Relaxed structures: Cmc21 Cs2S3(010) on I-4 Cu2ZnSnS4(001)

1 cell of Cs2S3(010) on 2 of Cu2ZnSnS4(001), with [001] along [110]; the film is strained by −0.5% and −4.4% in the plane and +2.0% along its normal. The learned potential PET-MAD placed the film on the substrate, for up to three pairs of terminations. DFT then relaxed up to 6 Å on each side of the interface, with the rest of the substrate held and the rest of the film rigid, and the same atoms of each slab alone.

The interface (16 Cs, 20 Cu, 64 S, 10 Sn and 10 Zn atoms), relaxed in r2SCAN+rVV10:
120
Lattice="5.3958 5.3958 0 -5.3958 5.3958 0 0 0 64" pbc="T T F"
Sn -2.011 4.812 7.739
Cu -0.123 2.827 8.659
S 1.45 4.235 8.857
S 3.944 6.588 8.858
S -1.204 6.821 8.941
S -4.053 4.078 8.959
Zn 2.673 2.724 10.03
Cu 0.039 0.102 10.13
Zn 2.616 7.963 10.114
Cu -0.026 5.345 10.192
S -1.45 4.073 11.545
S 4.023 4.155 11.475
S -3.949 6.685 11.53
S 1.371 6.588 11.564
Sn 0.007 2.693 12.872
Cu -2.689 5.389 12.914
Cu 2.738 5.356 12.907
Sn -0.009 8.102 12.855
S -3.968 4.091 14.305
S 1.427 4.091 14.305
S -1.427 6.701 14.305
S 3.968 6.701 14.305
Zn 0 0 15.605
Cu -2.698 2.698 15.605
Cu 2.698 2.698 15.605
Zn 0 5.396 15.605
S 1.305 1.427 16.905
S -1.305 3.968 16.905
S 1.305 6.823 16.905
S -1.305 9.364 16.905
Cu 0 2.698 18.297
Sn -2.698 5.396 18.297
Sn 2.698 5.396 18.297
Cu 0 8.094 18.297
S -1.27 1.393 19.69
S 1.27 4.003 19.69
S -1.27 6.789 19.69
S 1.27 9.399 19.69
Cu 0 0 20.99
Zn -2.698 2.698 20.99
Zn 2.698 2.698 20.99
Cu 0 5.396 20.99
S -1.393 4.125 22.29
S 4.003 4.125 22.29
S -4.003 6.666 22.29
S 1.393 6.666 22.29
Sn 0 2.698 23.682
Cu -2.698 5.396 23.682
Cu 2.698 5.396 23.682
Sn 0 8.094 23.682
S -3.968 4.091 25.074
S 1.427 4.091 25.074
S -1.427 6.701 25.074
S 3.968 6.701 25.074
Zn 0 0 26.374
Cu -2.698 2.698 26.374
Cu 2.698 2.698 26.374
Zn 0 5.396 26.374
S 1.305 1.427 27.674
S -1.305 3.968 27.674
S 1.305 6.823 27.674
S -1.305 9.364 27.674
Cu -0.022 2.676 29.041
Sn -2.759 5.338 29.083
Sn 2.714 5.418 29.074
Cu 0.09 8.184 29.069
S -1.167 6.709 30.316
S 1.33 3.92 30.39
S -1.282 1.437 30.476
S 1.218 9.436 30.618
Zn -2.495 7.956 31.637
Cu -0.001 5.303 31.682
Cu 5.25 5.421 31.92
Zn 2.697 8.035 31.893
S 1.325 1.551 33.061
S 1.21 6.722 33.126
S 3.842 4.032 33.164
S -1.403 4.164 33.199
Sn 1.309 4.205 33.653
Cu -2.343 6.042 34.096
Cs -1.262 1.384 35.289
Cs 0.95 9.001 35.483
S 1.146 4.405 36.217
S -1.653 6.388 36.2
S -0.862 4.561 36.761
S 4.215 4.718 38.157
S 3.692 6.676 38.647
S 0.775 9.702 38.756
Cs 1.655 2.24 39.107
Cs 0.303 6.345 39.505
Cs -2.365 3.616 41.188
Cs 4.316 4.862 41.524
S 1.029 3.99 42.258
S -2.049 6.955 42.278
S 1.354 1.983 42.699
S 1.351 7.376 43.696
S 3.349 6.962 44.111
S 1.026 9.384 44.14
Cs -1.08 4.865 44.868
Cs 3.033 3.619 45.208
Cs 0.333 0.918 46.771
Cs 1.619 7.56 47.108
S -1.669 6.688 47.841
S 0.649 4.257 47.861
S -1.344 4.681 48.282
S 4.049 4.678 49.28
S 3.724 6.686 49.723
S 0.651 9.659 49.694
Cs 1.618 2.167 50.452
Cs 0.335 6.317 50.792
Cs -2.405 3.587 52.38
Cs 4.337 4.9 52.669
S 0.995 3.972 53.44
S -2.006 6.975 53.469
S 1.372 1.961 53.872
S 1.35 7.343 54.899
S 3.362 6.973 55.293
S 0.998 9.351 55.329
Cs -1.157 4.793 56.045
Cs 3.134 3.721 56.237

The strained slab of Cmc21 Cs2S3(010) alone (16 Cs and 24 S atoms), relaxed in r2SCAN+rVV10:
40
Lattice="5.3958 5.3958 0 -5.3958 5.3958 0 0 0 33.6" pbc="T T F"
Cs 0.41 1.009 6.604
Cs 1.528 7.499 6.77
S 0.662 4.279 7.473
S -1.708 6.655 7.454
S -1.352 4.643 7.884
S 4.049 4.636 8.922
S 0.673 9.665 9.332
S 3.676 6.649 9.353
Cs 1.617 2.203 10.111
Cs 0.268 6.273 10.393
Cs -2.379 3.608 11.999
Cs 4.302 4.854 12.336
S 1.015 3.983 13.069
S -2.063 6.948 13.089
S 1.34 1.976 13.51
S 1.337 7.369 14.508
S 3.335 6.954 14.922
S 1.012 9.377 14.951
Cs -1.094 4.857 15.68
Cs 3.018 3.611 16.02
Cs 0.319 0.91 17.583
Cs 1.604 7.552 17.919
S 0.635 4.25 18.673
S -1.683 6.681 18.653
S -1.358 4.673 19.094
S 4.034 4.671 20.092
S 3.71 6.679 20.535
S 0.637 9.652 20.506
Cs 1.604 2.16 21.264
Cs 0.32 6.309 21.604
Cs -2.419 3.58 23.192
Cs 4.323 4.893 23.48
S 0.981 3.965 24.252
S -2.021 6.968 24.281
S 1.358 1.954 24.683
S 1.336 7.335 25.71
S 3.348 6.966 26.104
S 0.984 9.344 26.14
Cs -1.171 4.785 26.856
Cs 3.12 3.714 27.048

The interface (16 Cs, 20 Cu, 64 S, 10 Sn and 10 Zn atoms), relaxed in r2SCAN+rVV10:
120
Lattice="5.3958 5.3958 0 -5.3958 5.3958 0 0 0 61.44" pbc="T T F"
Cu 2.668 2.717 6.67
Zn 0.033 10.752 6.842
S -1.291 3.991 7.229
S 1.276 6.786 7.225
S 1.306 1.464 7.625
S -1.312 9.31 7.621
Cu -0.228 2.874 8.842
Sn -2.445 5.202 8.817
Sn 2.458 5.595 8.807
Cu 0.237 7.917 8.839
S -1.304 1.371 10.213
S 1.247 4.002 10.211
S -1.238 6.794 10.217
S 1.303 9.428 10.209
Zn -2.701 2.701 11.519
Zn 2.698 2.699 11.491
Cu 0.001 5.392 11.534
Cu 5.391 5.397 11.502
S -1.393 4.125 12.81
S 4.003 4.125 12.81
S -4.003 6.666 12.81
S 1.393 6.666 12.81
Sn 0 2.698 14.202
Cu -2.698 5.396 14.202
Cu 2.698 5.396 14.202
Sn 0 8.094 14.202
S -3.968 4.091 15.595
S 1.427 4.091 15.595
S -1.427 6.701 15.595
S 3.968 6.701 15.595
Zn 0 0 16.894
Cu -2.698 2.698 16.894
Cu 2.698 2.698 16.894
Zn 0 5.396 16.894
S 1.305 1.427 18.194
S -1.305 3.968 18.194
S 1.305 6.823 18.194
S -1.305 9.364 18.194
Cu 0 2.698 19.587
Sn -2.698 5.396 19.587
Sn 2.698 5.396 19.587
Cu 0 8.094 19.587
S -1.27 1.393 20.979
S 1.27 4.003 20.979
S -1.27 6.789 20.979
S 1.27 9.399 20.979
Cu 0 0 22.279
Zn -2.698 2.698 22.279
Zn 2.698 2.698 22.279
Cu 0 5.396 22.279
S -1.393 4.125 23.579
S 4.003 4.125 23.579
S -4.003 6.666 23.579
S 1.393 6.666 23.579
Sn 0 2.698 24.971
Cu -2.698 5.396 24.971
Cu 2.698 5.396 24.971
Sn 0 8.094 24.971
S -3.968 4.091 26.363
S 1.427 4.091 26.363
S -1.427 6.701 26.363
S 3.968 6.701 26.363
Cu 2.697 2.697 27.668
Zn 0.001 5.4 27.659
Cu 2.695 8.092 27.658
Zn 0 10.788 27.671
S 1.285 1.449 28.973
S -1.289 3.946 28.957
S 1.281 6.853 28.966
S -1.274 9.323 28.976
Sn 2.653 5.347 30.284
Sn -2.65 5.432 30.307
Cu 0.008 2.743 30.425
Cu -0.009 8.036 30.474
S -1.278 1.294 31.699
S 1.277 9.492 31.739
S 1.353 4.02 31.777
S -1.404 6.807 31.823
Zn 2.661 8.034 32.738
Cu 0.05 5.491 32.848
Cs 0.96 1.791 34.11
Cs -0.915 9.013 34.256
S 2.623 7.993 35.044
S 0.254 5.625 35.075
S 2.264 5.973 35.482
S -3.041 5.837 36.764
S -5.062 5.453 37.114
S -2.678 7.855 37.145
Cs -0.591 3.389 37.743
Cs 0.662 7.512 38.096
Cs 3.368 4.816 39.728
Cs -3.313 6.062 40.065
S -2.344 2.759 40.818
S -0.026 5.19 40.798
S -0.35 3.183 41.239
S -0.347 8.577 42.237
S -2.346 8.162 42.651
S -0.022 10.584 42.68
Cs 2.083 6.065 43.409
Cs -2.029 4.819 43.749
Cs 0.67 2.118 45.312
Cs -0.615 8.76 45.648
S 0.354 5.457 46.402
S 2.672 7.888 46.382
S 2.348 5.881 46.823
S -3.045 5.879 47.82
S -5.044 5.464 48.235
S -2.72 7.887 48.264
Cs -0.615 3.367 48.992
Cs 0.669 7.517 49.332
Cs 3.409 4.787 50.921
Cs -3.334 6.101 51.209
S -2.386 2.78 52.01
S 0.008 5.172 51.981
S -0.369 3.161 52.412
S -0.346 8.543 53.439
S -2.358 8.174 53.833
S 0.005 10.551 53.869
Cs 2.16 5.993 54.585
Cs -2.131 4.921 54.777
